Relaxed structures: P4/mmm FePt(101) on C2/c SrAl4O7(100)

4 cells of FePt(101) on 1 of SrAl4O7(100), with [010] along [001]; the film is strained by +1.5% and −2.1% in the plane and +0.4% along its normal. The learned potential PET-MAD placed the film on the substrate, for up to three pairs of terminations. DFT then relaxed up to 6 Å on each side of the interface, with the rest of the substrate held and the rest of the film rigid, and the same atoms of each slab alone.

The interface (24 Al, 24 Fe, 42 O, 24 Pt and 6 Sr atoms), relaxed in r2SCAN+rVV10:
120
Lattice="5.5341 0 0 0 9.0115 0 0 0 44.8" pbc="T T F"
O 3.358 8.813 7.275
Sr 4.38 6.594 7.565
O 5.155 2.238 8.243
O 3.278 4.504 8.236
Al 4.396 0.752 8.374
O 0.365 4.993 8.397
Al 2.046 8.602 8.532
Al 4.732 3.768 8.854
O 2.351 6.946 8.881
Al 1.942 5.258 9.019
O 0.226 8.619 8.99
O 2.951 0.815 9.449
O 4.585 3.908 10.69
O 1.818 4.798 10.731
Al 0.209 8.197 10.876
Al 2.981 0.793 11.179
O 5.219 6.613 11.349
Al 0.226 4.976 11.543
O 4.569 0.251 11.626
Al 3.043 3.896 11.626
O 1.743 8.633 11.595
O 2.549 2.282 11.893
Sr 0.548 1.714 13.116
O 0.548 4.277 13.116
O 3.315 4.734 13.116
Sr 3.315 7.298 13.116
O 2.1 0.35 14.602
Al 3.673 3.968 14.636
Al 0.906 5.043 14.636
O 4.867 8.661 14.602
O 4.215 2.335 14.681
O 1.448 6.676 14.681
Al 3.674 0.784 15.22
Al 0.907 8.228 15.22
O 2.083 4.002 15.494
O 4.85 5.009 15.494
O 3.581 0.504 16.987
O 0.814 8.508 16.987
Al 1.991 3.722 17.261
Al 4.758 5.29 17.261
Al 1.992 0.538 17.845
O 1.449 2.171 17.8
O 4.216 6.841 17.8
Al 4.759 8.474 17.845
O 3.564 4.156 17.879
O 0.797 4.856 17.879
O 5.116 0.229 19.365
Sr 5.116 2.792 19.365
Sr 2.349 6.22 19.365
O 2.349 8.783 19.365
O 3.081 2.262 20.656
Al 2.698 0.618 20.837
O 1.148 4.319 20.783
O 3.922 4.883 20.787
Al 5.474 8.542 20.917
O 0.433 6.91 21.174
Al 2.688 3.766 21.387
Al 5.436 5.285 21.526
O 1.212 0.387 21.829
O 3.979 8.919 21.828
O 2.792 3.981 23.115
O 0.479 2.665 23.217
O 5.408 5.114 23.356
Al 0.954 1.1 23.464
O 3.537 6.953 23.599
Al 3.758 8.659 23.581
Al 3.688 5.252 24.028
Sr 1.05 7.164 23.996
Al 1.179 3.95 24.08
O 5.233 0.197 24.32
O 2.378 0.457 24.285
O 2.077 5.259 24.921
Fe 2.325 0.623 26.375
Fe 5.24 0.597 26.357
Fe 2.429 5.136 26.742
Pt 0.98 2.892 26.788
Fe 5.138 5.128 26.755
Pt 3.785 2.849 26.85
Pt 3.786 7.405 26.938
Pt 0.988 7.373 27.02
Pt 3.764 0.649 28.711
Pt 1.002 0.666 28.73
Pt 1.002 5.131 28.929
Pt 3.77 5.138 28.936
Fe 2.38 2.9 29.044
Fe 5.149 2.896 29.057
Fe 2.406 7.443 29.129
Fe 5.127 7.451 29.136
Fe 2.381 4.407 31.123
Fe 5.151 4.406 31.12
Fe 2.381 8.937 31.055
Fe 5.148 8.939 31.062
Pt 0.999 2.135 31.165
Pt 3.764 2.131 31.162
Pt 0.998 6.673 31.2
Pt 3.765 6.665 31.215
Fe 2.381 1.542 33.358
Fe 5.148 1.542 33.358
Pt 0.997 3.795 33.358
Pt 3.764 3.795 33.358
Fe 2.381 6.047 33.358
Fe 5.148 6.047 33.358
Pt 0.997 8.3 33.358
Pt 3.764 8.3 33.358
Pt 0.997 0.87 35.564
Pt 3.764 0.87 35.564
Fe 2.381 3.123 35.564
Fe 5.148 3.123 35.564
Pt 0.997 5.376 35.564
Pt 3.764 5.376 35.564
Fe 2.381 7.628 35.564
Fe 5.148 7.628 35.564
Fe 2.381 0.198 37.769
Fe 5.148 0.198 37.769
Pt 0.997 2.451 37.769
Pt 3.764 2.451 37.769
Fe 2.381 4.704 37.769
Fe 5.148 4.704 37.769
Pt 0.997 6.957 37.769
Pt 3.764 6.957 37.769

The strained slab of P4/mmm FePt(101) alone (24 Fe and 24 Pt atoms), relaxed in r2SCAN+rVV10:
48
Lattice="5.5341 0 0 0 9.0115 0 0 0 25.6" pbc="T T F"
Fe 2.501 4.276 7.167
Fe 5.268 4.276 7.167
Fe 2.501 8.782 7.167
Fe 5.268 8.782 7.167
Pt 1.117 2.014 7.454
Pt 3.885 2.015 7.454
Pt 1.117 6.52 7.454
Pt 3.885 6.52 7.455
Pt 1.118 4.229 9.388
Pt 3.885 4.229 9.388
Pt 1.118 8.735 9.388
Pt 3.885 8.735 9.388
Fe 2.501 1.997 9.639
Fe 5.268 1.997 9.639
Fe 2.501 6.503 9.639
Fe 5.268 6.503 9.639
Fe 2.501 3.481 11.634
Fe 5.268 3.481 11.634
Fe 2.501 7.987 11.634
Fe 5.268 7.987 11.634
Pt 1.117 1.212 11.739
Pt 3.884 1.212 11.739
Pt 1.117 5.718 11.739
Pt 3.884 5.718 11.739
Fe 2.501 0.629 13.903
Fe 5.268 0.629 13.903
Pt 1.117 2.882 13.903
Pt 3.885 2.882 13.903
Fe 2.501 5.135 13.903
Fe 5.268 5.135 13.903
Pt 1.117 7.387 13.903
Pt 3.885 7.387 13.903
Fe 2.501 2.21 16.108
Fe 5.268 2.21 16.108
Pt 1.117 4.463 16.108
Pt 3.885 4.463 16.108
Fe 2.501 6.716 16.108
Fe 5.268 6.716 16.108
Pt 1.117 8.969 16.108
Pt 3.885 8.969 16.108
Pt 1.117 1.538 18.313
Pt 3.885 1.538 18.313
Fe 2.501 3.791 18.313
Fe 5.268 3.791 18.313
Pt 1.117 6.044 18.313
Pt 3.885 6.044 18.313
Fe 2.501 8.297 18.313
Fe 5.268 8.297 18.313
